Relaxed point defects in BiFeCl4 (P4/nnc)

Each is one defect in a periodic cell, named by the atoms that it adds and removes. Nearby atoms may have rearranged, and its site needn't be the most stable one. Unless it was free, the lattice is the bulk crystal's, which may come from another functional.

One Bi vacancy (Bi11Cl48Fe12), relaxed in r2SCAN:
71
Lattice="7.5639 7.5639 0 -7.5639 0 -12.1358 7.5639 15.1277 24.2716" pbc="T T T"
Bi -3.787 3.787 -7.643
Cl -1.315 4.981 -7.55
Cl 1.306 10.159 -7.536
Fe -0.013 3.8 -6.083
Cl -1.314 2.609 -4.615
Cl 1.3 4.961 -4.59
Cl -2.597 6.278 -4.59
Cl 2.622 8.857 -4.59
Bi -3.776 3.786 -4.506
Bi 0.034 7.546 -1.577
Cl 1.008 2.252 -1.487
Cl -1.121 5.066 -1.473
Cl 2.517 6.41 -1.462
Cl 5.306 8.576 -1.481
Cl 1.202 10.061 -1.478
Fe 0.005 3.667 -0.019
Fe 3.897 7.567 -0.014
Cl 1.158 5.045 1.434
Cl 5.313 6.558 1.447
Cl 2.5 8.689 1.444
Cl 6.554 9.824 1.446
Bi 0.021 7.528 1.549
Cl -1.172 10.038 1.463
Cl 1.173 12.653 1.466
Cl 5.07 13.925 1.451
Bi 3.78 11.333 4.485
Cl 2.588 6.273 4.574
Cl 4.955 8.871 4.594
Cl 1.295 10.136 4.566
Cl 6.263 12.52 4.577
Cl 2.592 13.836 4.566
Cl 4.988 16.415 4.57
Fe 0.004 11.333 6.046
Fe 3.779 15.132 6.043
Fe 3.772 7.568 6.063
Fe 7.569 11.342 6.065
Cl 2.571 8.859 7.542
Cl 6.271 10.156 7.543
Cl 1.306 12.518 7.515
Cl 8.852 12.551 7.538
Cl 4.956 13.826 7.532
Cl 6.272 17.713 7.535
Bi 3.768 11.344 7.623
Cl 5.088 8.739 10.647
Bi 7.533 15.146 10.562
Cl 6.562 20.441 10.65
Cl 6.363 12.633 10.66
Cl 10.041 13.954 10.65
Cl 2.263 14.116 10.658
Cl 5.049 16.282 10.674
Cl 8.689 17.626 10.665
Fe 3.784 7.566 12.122
Fe 7.566 11.347 12.128
Fe 3.669 15.128 12.125
Fe 7.562 19.024 12.119
Cl 5.066 14.006 13.583
Cl 2.252 16.137 13.585
Cl 10.062 16.332 13.59
Cl 6.407 17.647 13.571
Cl 8.572 20.436 13.583
Bi 7.546 15.164 13.687
Bi 11.35 18.915 16.617
Cl 6.278 12.529 16.7
Cl 4.961 16.428 16.7
Cl 8.856 17.749 16.7
Cl 10.173 21.376 16.725
Fe 3.799 15.115 18.192
Cl 10.161 16.432 19.646
Cl 12.543 21.377 19.659
Bi 11.351 18.904 19.753
Bi 7.565 15.127 24.253
